Relaxed structures from a DFT study of gaseous HNEt2; name: diethylamine

They can include metastable forms and fragments. An ion may have rearranged or come apart. Learned potentials proposed many of the starting structures.

The neutral form of the molecule with SMILES CCNCC (4 C, 11 H and 1 N atoms, singlet), relaxed in ωB97X-D3(BJ):
16
pbc="F F F"
C 2.479 -0.008 -0.188
C 1.157 -0.517 0.37
N 0.027 0.144 -0.269
C -1.266 -0.265 0.266
C -2.402 0.499 -0.4
H 2.527 -0.167 -1.276
H 2.599 1.072 0.002
H 3.331 -0.525 0.28
H 1.064 -1.601 0.181
H 1.143 -0.394 1.476
H 0.127 1.149 -0.177
H -1.321 -0.137 1.369
H -1.381 -1.347 0.076
H -3.379 0.172 -0.01
H -2.315 1.582 -0.212
H -2.389 0.343 -1.489

The cation of the molecule with SMILES CCNCC (4 C, 11 H and 1 N atoms, charge +1, doublet), relaxed in ωB97X-D3(BJ):
16
pbc="F F F"
C 2.218 0.938 -0.62
C 1.306 -0.24 -0.317
N -0.05 0.158 -0.042
C -0.996 -0.634 0.7
C -2.439 -0.321 0.334
H 1.855 1.516 -1.483
H 2.311 1.604 0.251
H 3.22 0.562 -0.869
H 1.239 -0.936 -1.184
H 1.647 -0.859 0.531
H -0.362 1.066 -0.394
H -0.796 -0.407 1.771
H -0.722 -1.694 0.562
H -3.108 -0.916 0.971
H -2.676 0.741 0.503
H -2.649 -0.578 -0.715

The neutral form of the molecule with SMILES [CH2]NCC (3 C, 8 H and 1 N atoms, doublet), relaxed in ωB97X-D3(BJ):
12
pbc="F F F"
C 0.824 1.427 0.705
N 1.017 0.379 -0.18
C 0.21 -0.821 -0.034
C -1.258 -0.636 -0.416
H 1.36 2.345 0.502
H 0.617 1.156 1.734
H 1.161 0.66 -1.139
H 0.286 -1.138 1.011
H 0.663 -1.612 -0.639
H -1.351 -0.352 -1.469
H -1.819 -1.561 -0.263
H -1.711 0.153 0.188

The cation of the molecule with SMILES [CH2]NCC (3 C, 8 H and 1 N atoms, charge +1, singlet), relaxed in ωB97X-D3(BJ):
12
pbc="F F F"
C 1.632 0.376 -0.069
N 0.876 -0.598 -0.371
C -0.597 -0.677 -0.201
C -1.204 0.569 0.405
H 1.208 1.275 0.364
H 2.7 0.299 -0.247
H 1.309 -1.425 -0.777
H -0.772 -1.56 0.419
H -0.996 -0.883 -1.197
H -1.052 1.449 -0.224
H -0.824 0.764 1.411
H -2.28 0.411 0.489

The anion of the molecule with SMILES [CH2]NCC (3 C, 8 H and 1 N atoms, charge -1, singlet), relaxed in ωB97X-D3(BJ):
12
pbc="F F F"
C 1.952 -0.724 0.651
N 0.909 0.277 0.318
C -0.33 -0.24 -0.226
C -1.375 0.858 -0.428
H 2.47 -0.999 -0.286
H 1.462 -1.657 1.021
H 0.69 0.811 1.15
H -0.1 -0.714 -1.189
H -0.764 -1.043 0.407
H -0.988 1.632 -1.098
H -2.306 0.46 -0.848
H -1.619 1.339 0.528

The neutral form of the molecule with SMILES C[CH]NCC (4 C, 10 H and 1 N atoms, doublet), relaxed in ωB97X-D3(BJ):
15
pbc="F F F"
C 1.968 1.396 -0.163
C 0.737 0.639 -0.542
N -0.305 0.585 0.385
C -1.441 -0.282 0.106
C -1.122 -1.777 0.165
H 2.377 1.044 0.802
H 2.756 1.266 -0.921
H 1.788 2.486 -0.056
H 0.409 0.627 -1.588
H 0.009 0.539 1.346
H -1.819 -0.017 -0.896
H -2.244 -0.033 0.818
H -0.782 -2.067 1.172
H -2.01 -2.381 -0.081
H -0.32 -2.026 -0.547

The anion of the molecule with SMILES C[CH]NCC (4 C, 10 H and 1 N atoms, charge -1, singlet), relaxed in ωB97X-D3(BJ):
15
pbc="F F F"
C 1.738 0.854 1.005
C 1.18 0.356 -0.322
N -0.245 0.718 -0.44
C -1.164 -0.299 0.055
C -1.354 -1.419 -0.965
H 1.346 0.293 1.879
H 2.841 0.753 1.043
H 1.508 1.943 1.231
H 1.726 0.861 -1.148
H -0.455 1.592 0.058
H -2.144 0.177 0.266
H -0.816 -0.751 1.012
H -1.825 -1.028 -1.883
H -1.978 -2.24 -0.565
H -0.358 -1.811 -1.227

The neutral form of the molecule with SMILES [CH2]CNCC (4 C, 10 H and 1 N atoms, doublet), relaxed in ωB97X-D3(BJ):
15
pbc="F F F"
C -2.447 0.853 0.485
C -1.429 -0.204 0.24
N -0.113 0.364 -0.031
C 0.919 -0.64 -0.253
C 2.278 0.011 -0.471
H -2.347 1.822 -0.013
H -3.381 0.616 1.001
H -1.715 -0.807 -0.649
H -1.42 -0.928 1.086
H 0.154 0.966 0.741
H 0.981 -1.37 0.584
H 0.636 -1.222 -1.147
H 2.587 0.587 0.417
H 2.244 0.701 -1.328
H 3.053 -0.748 -0.662

The anion of the molecule with SMILES [CH2]CNCC (4 C, 10 H and 1 N atoms, charge -1, singlet), relaxed in ωB97X-D3(BJ):
15
pbc="F F F"
C -1.833 -1.12 0.665
C -1.423 0.331 0.621
N 0.064 0.58 0.62
C 0.654 0.157 -0.645
C 2.173 0.302 -0.633
H -2.699 -1.294 1.332
H -2.049 -1.56 -0.33
H -1.803 0.862 1.515
H -1.785 0.926 -0.255
H 0.392 -0.093 1.314
H 0.381 -0.892 -0.887
H 0.23 0.791 -1.447
H 2.619 -0.34 0.146
H 2.465 1.343 -0.415
H 2.615 0.008 -1.602
